Relaxed point defects in ZrMgCu2O4 (Pbcm)

Each is one defect in a periodic cell, named by the atoms that it adds and removes. Nearby atoms may have rearranged, and its site needn't be the most stable one. Unless it was free, the lattice is the bulk crystal's, which may come from another functional.

Zr in place of one Mg atom (Cu32Mg15O64Zr17, charge +1, atomic moments summing to 0.8 μB), loosely relaxed in r2SCAN:
128
Lattice="-12.767 0 0 -6.3835 -11.0567 0 -6.3835 0 11.401" pbc="T T T"
Zr -5.655 -9.675 0.02
Mg -3.999 -6.864 0.023
Mg -2.422 -4.137 0.037
Mg -3.951 -1.39 0.014
Zr -7.307 -6.865 0.112
Zr -11.84 -4.109 0.134
Zr -7.208 -1.463 0.326
O -16.761 -10.589 1.009
O -10.362 -10.618 1.027
O -7.2 -10.63 1.001
O -13.575 -10.477 1.027
O -8.819 -7.88 1.023
O -15.16 -7.843 1.001
O -12.013 -7.822 1
O -5.581 -7.835 1.027
O -10.328 -5.122 1.036
O -4.017 -5.066 1.012
O -13.573 -5.046 1.035
O -7.134 -5.01 1.014
O -8.897 -2.363 1.008
O -5.485 -2.385 1.018
O -2.344 -2.291 1.007
O -12.013 -2.232 1.013
Cu -19.957 -10.665 2.848
Cu -8.817 -7.86 2.847
Cu -15.192 -7.8 2.847
Cu -11.978 -7.759 2.842
Cu -16.761 -5.115 2.849
Cu -7.127 -5.04 2.849
Cu -15.088 -2.291 2.843
Cu -8.604 -2.209 2.848
Cu -16.747 -10.635 2.857
Cu -10.334 -10.633 2.858
Cu -18.342 -7.785 2.859
Cu -10.372 -5.146 2.862
Cu -13.558 -5.022 2.868
Cu -12.059 -2.234 2.855
Cu -5.864 -2.165 2.855
Cu -7.214 -0.008 2.867
O -19.924 -10.604 4.682
O -16.752 -10.627 4.676
O -10.359 -10.614 4.679
O -13.544 -10.494 4.673
O -8.803 -7.858 4.665
O -18.356 -7.825 4.684
O -15.175 -7.836 4.668
O -11.987 -7.815 4.675
O -16.772 -5.075 4.68
O -10.358 -5.106 4.681
O -13.563 -5.04 4.692
O -7.148 -5.044 4.679
O -8.866 -2.38 4.675
O -15.143 -2.309 4.674
O -11.994 -2.28 4.69
O -5.536 -2.34 4.691
Zr -7.281 -1.381 5.482
Zr -7.292 -6.898 5.645
Zr -18.244 -9.683 5.707
Mg -15.17 -9.679 5.707
Zr -11.873 -9.683 5.708
Mg -8.799 -9.674 5.692
Mg -16.736 -6.901 5.695
Zr -13.673 -6.907 5.699
Mg -10.358 -6.911 5.706
Mg -15.182 -4.141 5.692
Zr -11.857 -4.144 5.677
Mg -8.796 -4.146 5.722
Mg -16.73 -1.383 5.695
Zr -13.669 -1.387 5.742
Mg -10.34 -1.389 5.735
Zr -18.238 -4.133 5.785
O -19.939 -8.76 6.686
O -16.736 -8.737 6.715
O -13.549 -8.74 6.734
O -10.362 -8.721 6.72
O -18.377 -6.023 6.735
O -15.175 -5.965 6.728
O -11.986 -5.992 6.716
O -8.769 -5.98 6.729
O -16.7 -3.192 6.743
O -10.38 -3.22 6.733
O -7.178 -3.199 6.69
O -8.733 -0.471 6.678
O -5.621 -0.485 6.682
O -13.533 -3.235 6.75
O -11.978 -0.459 6.767
O -15.173 -0.428 6.752
Cu -19.946 -8.763 8.504
Cu -16.743 -8.705 8.533
Cu -10.375 -8.704 8.531
Cu -12.01 -6.029 8.543
Cu -10.34 -3.202 8.544
Cu -7.148 -3.212 8.523
Cu -8.732 -0.458 8.502
Cu -5.646 -0.504 8.512
Cu -13.564 -8.717 8.56
Cu -18.36 -5.982 8.563
Cu -15.159 -5.969 8.553
Cu -8.788 -5.976 8.553
Cu -16.749 -3.22 8.559
Cu -13.539 -3.185 8.587
Cu -15.102 -0.462 8.576
Cu -12.054 -0.487 8.609
O -19.937 -8.725 10.343
O -8.817 -0.405 10.337
O -23.179 -8.734 10.371
O -16.749 -8.712 10.36
O -13.576 -8.733 10.397
O -12.005 -6.05 10.377
O -21.577 -5.982 10.386
O -18.346 -5.955 10.401
O -15.136 -5.977 10.384
O -19.9 -3.289 10.365
O -16.793 -3.24 10.38
O -13.559 -3.182 10.428
O -10.284 -3.179 10.361
O -15.121 -0.494 10.424
O -18.34 -0.439 10.354
O -12.043 -0.481 10.455
Zr -11.839 -4.146 11.246
Zr -7.306 -1.421 11.245
Zr -21.58 -9.686 11.33
Zr -18.189 -9.68 11.388
Mg -15.196 -9.672 11.39
Mg -16.726 -6.903 11.38
Zr -19.992 -6.809 11.351
Mg -15.182 -4.14 11.361
Mg -16.759 -1.426 11.361
